Relaxed structures from a DFT study of the aqueous equilibrium [WO2F2(H2O)2] + HF ⇌ [WOF3(OH)(H2O)] + H2O

They can include metastable forms and fragments. Learned potentials proposed many of the starting structures.

A dissolved species with 12 outer waters (2 F, 28 H, 16 O and 1 W atoms, singlet), relaxed in B3LYP-D4 in a continuum of water:
47
pbc="F F F"
W -1.861 0.128 -0.189
F -1.748 1.286 -1.705
F -1.124 -0.933 1.219
O -2.906 -1.087 -0.857
O -2.934 1.101 0.77
O -0.13 1.388 0.461
O -0.124 -0.779 -1.303
H 0.226 2.078 -0.162
H 0.656 0.907 0.839
H 0.499 -1.326 -0.737
H 0.444 -0.123 -1.808
O -1.513 4.618 -0.606
H -1.404 4.647 0.38
H -1.617 5.542 -0.879
O -2.02 -3.824 -1.045
H -2.426 -2.938 -0.951
H -1.362 -3.697 -1.768
O -0.139 -3.102 -2.977
H -0.201 -2.212 -2.574
H 0.757 -3.405 -2.719
O 0.312 0.56 3.82
H 0.91 0.337 3.072
H 0.891 0.931 4.503
O 1.873 -0.004 1.556
H 2.777 0.337 1.485
H 1.864 -0.873 1.085
O -1.123 4.619 2.098
H -1.339 3.741 2.51
H -0.178 4.749 2.269
O 1.262 0.988 -2.709
H 1.107 1.854 -2.266
H 2.222 0.86 -2.691
O -0.333 -4.078 1.09
H -0.982 -4.038 0.339
H -0.035 -4.999 1.119
O 1.494 -2.303 0.149
H 1.984 -2.785 -0.554
H 0.877 -2.974 0.544
O 0.718 3.281 -1.24
H -0.08 3.864 -1.109
H 1.476 3.793 -0.921
O -1.837 2.214 3.171
H -2.25 1.805 2.385
H -1.061 1.641 3.376
O 2.473 -3.734 -2.032
H 3.203 -3.391 -2.571
H 2.702 -4.662 -1.864

A dissolved species with 12 outer waters (2 F, 28 H, 16 O and 1 W atoms, singlet), relaxed in B3LYP-D4 in a continuum of water:
47
pbc="F F F"
W -1.442 -0.598 -0.329
F -0.86 0.104 -2.007
F -1.192 -1.372 1.398
O -2.548 -1.77 -0.982
O -2.489 0.705 0.167
O 0.283 0.649 0.304
O 0.267 -1.97 -0.706
H 1.116 0.696 -0.235
H 0.468 0.852 1.26
H 0.915 -2.105 0.05
H 0.823 -1.807 -1.519
O 0.738 3.049 -2.226
H 1.329 2.307 -1.967
H 1.293 3.842 -2.174
O -1.644 3.33 -0.827
H -1.925 2.442 -0.538
H -0.783 3.194 -1.288
O 2.012 -2.382 1.237
H 1.731 -2.006 2.11
H 2.842 -1.931 1.024
O -0.112 -1.515 -4.747
H -0.805 -2.077 -4.315
H 0.116 -1.976 -5.568
O 1.776 -1.433 -2.85
H 1.143 -1.46 -3.621
H 2.474 -2.077 -3.046
O 1.145 -1.366 3.625
H 1.822 -1.334 4.318
H 0.894 -0.424 3.452
O -2.064 2.03 2.705
H -2.298 1.552 1.884
H -1.908 2.957 2.397
O -1.527 4.52 1.621
H -0.616 4.784 1.819
H -1.496 4.157 0.697
O 0.463 1.164 2.91
H -0.477 1.501 2.95
H 1.026 1.895 3.207
O -2.008 -3.023 -3.455
H -2.202 -2.634 -2.575
H -1.666 -3.91 -3.261
O -1.085 -2.873 4.361
H -0.287 -2.341 4.141
H -0.934 -3.18 5.267
O 2.278 0.851 -1.442
H 2.2 0.048 -2.015
H 3.215 0.936 -1.213

A dissolved species (3 F, 3 H, 3 O and 1 W atoms, singlet), relaxed in B3LYP-D4 in a continuum of water:
10
pbc="F F F"
W -0.025 -0.744 0.507
F -1.816 -0.792 -0.118
F -0.787 0.078 2.058
F 1.596 0.014 1.142
O 0.142 -2.339 1.071
O 0.674 -0.997 -1.21
O -0.277 1.466 -0.216
H 0.778 -0.295 -1.876
H -0.819 1.621 -1.009
H 0.534 1.987 -0.349

A dissolved species with 12 outer waters (3 F, 27 H, 15 O and 1 W atoms, singlet), relaxed in B3LYP-D4 in a continuum of water:
46
pbc="F F F"
W 0.546 -3.102 1.605
F -0.303 -3.483 -0.094
F -1.213 -2.59 2.144
F 2.172 -3.273 0.605
O 0.5 -1.058 0.622
O 0.554 -4.668 2.286
O 1.344 -2.155 2.968
H 0.904 -0.375 1.222
H 1.509 -1.143 2.948
H 0.86 -0.886 -0.298
O -2.017 1.851 -3.83
H -1.918 2.594 -3.18
H -1.15 1.77 -4.257
O -0.428 2.053 2.972
H -0.509 2.388 2.052
H -1.132 1.364 3.027
O -2.397 0.058 2.82
H -1.998 -0.815 2.966
H -2.445 0.121 1.841
O -0.604 -2.236 -2.662
H -0.625 -2.732 -1.824
H -1.391 -1.642 -2.628
O 3.9 1.018 1.326
H 3.896 1.841 0.815
H 3.87 0.294 0.65
O -1.941 0.207 0.084
H -2.289 -0.031 -0.809
H -1.152 -0.36 0.22
O -0.658 2.591 0.181
H 0.25 2.403 -0.105
H -1.135 1.722 0.094
O -2.665 -0.402 -2.488
H -3.571 -0.649 -2.728
H -2.454 0.416 -3.014
O 1.62 0.352 2.597
H 2.444 0.741 2.203
H 0.952 1.062 2.8
O 3.746 -1.064 -0.477
H 2.991 -0.865 -1.071
H 3.437 -1.843 0.016
O 1.341 -0.571 -1.848
H 0.665 -1.163 -2.281
H 1.103 0.334 -2.102
O -1.866 3.841 -1.964
H -1.398 3.467 -1.178
H -1.345 4.615 -2.227

A dissolved species with 12 outer waters (3 F, 27 H, 15 O and 1 W atoms, singlet), relaxed in B3LYP-D4 in a continuum of water:
46
pbc="F F F"
W 0.475 -0.332 -2.422
F 0.033 -0.455 -4.289
F -1.079 0.747 -2.307
F 2.166 -0.986 -2.997
O 1.343 1.634 -3.205
O -0.22 -1.794 -1.852
O 1.205 0.294 -0.839
H 0.722 2.417 -3.052
H 1.964 0.995 -0.813
H 2.169 1.877 -2.739
O -1.987 3.16 -0.644
H -2.051 3.863 0.019
H -2.064 2.314 -0.135
O -3.877 0.534 3.01
H -3.315 0.728 2.216
H -3.766 1.299 3.594
O 0.523 -2.666 0.838
H 0.211 -2.494 -0.07
H 0.43 -1.792 1.281
O -2.214 -3.216 1.591
H -1.249 -3.164 1.436
H -2.367 -2.714 2.428
O -2.732 -1.79 3.903
H -3.128 -0.922 3.635
H -1.913 -1.559 4.367
O -0.301 3.629 -2.747
H 0.161 4.457 -2.547
H -0.87 3.446 -1.956
O -2.269 0.846 0.823
H -2.525 0.041 0.303
H -1.396 0.603 1.208
O 4.779 -0.284 -0.52
H 4.19 -1.039 -0.267
H 5.41 -0.199 0.211
O 3.226 -2.483 0.064
H 2.296 -2.548 0.384
H 3.715 -3.149 0.57
O -2.883 -1.5 -0.458
H -2.706 -2.138 0.279
H -2.138 -1.637 -1.067
O 0.204 -0.043 1.709
H 0.675 0.196 0.882
H 0.709 0.362 2.43
O 3.214 1.812 -1.035
H 3.34 2.539 -0.407
H 3.893 1.113 -0.812
